Relaxed structures from a DFT study of rutile TiO2 with 1 Al for Ti and 1 Ta for Ti in 8 formula units; lowest arrangement found, (101) film clamped to the lattice of SnO2

They can include metastable forms, forms that only their symmetry keeps from distorting, and reference structures, such as a clean host or a free molecule. Many lattices were held, and may come from another functional. Learned potentials proposed many of the starting structures, and made any amorphous part.

A crystal, started in the rutile structure (1 Al, 16 O, 1 Ta and 6 Ti atoms), loosely relaxed in PBEsol while clamped as a (101) film:
24
Lattice="4.7459 4.7642 -0.2881 4.7658 -4.7737 -0.286 -4.7283 -0.0042 -5.5638" pbc="T T T"
Ti 0.111 0.167 -5.786
O -1.428 3.252 -5.731
O 3.819 0.895 -4.628
Ti 2.56 2.429 -4.625
Ti 2.153 -2.437 -4.496
O 0.938 -0.961 -4.416
O -0.875 0.865 -4.366
O 0.923 3.814 -4.412
Ta 4.66 -0.143 -3.213
O 3.316 -1.533 -3.064
O 3.259 3.227 -3.084
O 1.479 -3.333 -2.996
O 1.434 1.41 -2.982
Ti 0.094 0.142 -2.895
O 5.735 -0.958 -1.767
O 3.847 -3.898 -1.706
O 3.849 0.869 -1.711
Al 2.435 -2.501 -1.607
Ti 2.346 2.433 -1.607
O 0.891 -0.968 -1.489
O 6.202 1.43 -0.41
Ti 4.707 4.555 -0.387
O 3.264 -1.544 -0.218
O 1.453 1.445 -0.094

A crystal, started in the rutile structure (1 Al, 16 O, 1 Ta and 6 Ti atoms), relaxed in PBEsol while clamped as a (101) film:
24
Lattice="4.7487 4.7641 -0.2883 4.7686 -4.7738 -0.2861 -4.7366 -0.0039 -5.5633" pbc="T T T"
O 3.298 -1.469 -6.027
Ti -0.208 -0.094 -5.795
O 3.826 0.95 -4.664
Ti 2.394 -2.133 -4.558
Ti 2.288 2.222 -4.608
O 0.93 -0.913 -4.448
O -0.916 0.885 -4.384
O 0.924 3.879 -4.445
Ta 4.856 0.128 -3.233
O 3.315 -1.469 -3.102
O 1.483 1.498 -3.073
O 3.292 3.327 -3.102
O 1.481 -3.276 -2.993
Ti -0.17 -0.058 -2.902
O 5.702 -0.955 -1.803
O 3.857 -3.84 -1.742
O 3.842 0.918 -1.734
Al 2.462 -2.414 -1.638
Ti 2.316 2.472 -1.645
O 0.931 -0.864 -1.523
O 6.248 1.52 -0.479
O 3.296 -1.456 -0.252
Ti 0.204 0.084 -0.118
O 1.467 1.484 -0.121

A crystal, started in the rutile structure (1 Al, 16 O, 1 Ta and 6 Ti atoms), relaxed in r2SCAN+rVV10 while clamped as a (101) film:
24
Lattice="4.714 4.7388 -0.2657 4.739 -4.7554 -0.2642 -4.6843 0.0008 -5.6085" pbc="T T T"
O 3.308 -1.469 -6.037
Ti -0.164 -0.105 -5.818
O 3.81 0.931 -4.666
Ti 2.393 -2.162 -4.567
Ti 2.294 2.204 -4.627
O 0.947 -0.912 -4.471
O 0.933 3.853 -4.454
O -0.903 0.887 -4.406
Ta 4.832 0.088 -3.214
O 3.294 -1.459 -3.096
O 1.46 1.474 -3.076
O 3.282 3.305 -3.096
O 1.469 -3.26 -2.991
Ti -0.106 0.026 -2.906
O 5.669 -0.95 -1.776
O 3.837 -3.818 -1.736
O 3.805 0.917 -1.722
Ti 2.391 2.459 -1.668
Al 2.379 -2.344 -1.634
O 0.944 -0.874 -1.529
O 6.181 1.505 -0.447
O 3.266 -1.458 -0.24
Ti 0.19 0.092 -0.105
O 1.443 1.464 -0.097

A crystal, started in the rutile structure (1 Al, 16 O, 1 Ta and 6 Ti atoms), relaxed in LDA while clamped as a (101) film:
24
Lattice="4.6866 4.7154 -0.2876 4.7143 -4.7335 -0.2854 -4.6508 0.001 -5.5265" pbc="T T T"
O 3.303 -1.459 -5.986
Ti -0.15 -0.092 -5.758
O 3.792 0.928 -4.653
Ti 2.287 2.201 -4.585
Ti 2.383 -2.157 -4.534
O 0.949 -0.904 -4.418
O -0.892 0.891 -4.36
O 0.935 3.829 -4.414
Ta 4.802 0.082 -3.209
O 3.292 -1.45 -3.079
O 1.458 1.469 -3.05
O 3.265 3.29 -3.084
O 1.47 -3.245 -2.984
Ti -0.107 0.003 -2.883
O 5.645 -0.946 -1.773
O 3.817 -3.802 -1.739
O 3.784 0.917 -1.726
Ti 2.364 2.443 -1.655
Al 2.382 -2.346 -1.628
O 0.94 -0.868 -1.515
O 6.139 1.492 -0.477
O 3.251 -1.446 -0.24
Ti 0.18 0.088 -0.106
O 1.439 1.461 -0.109
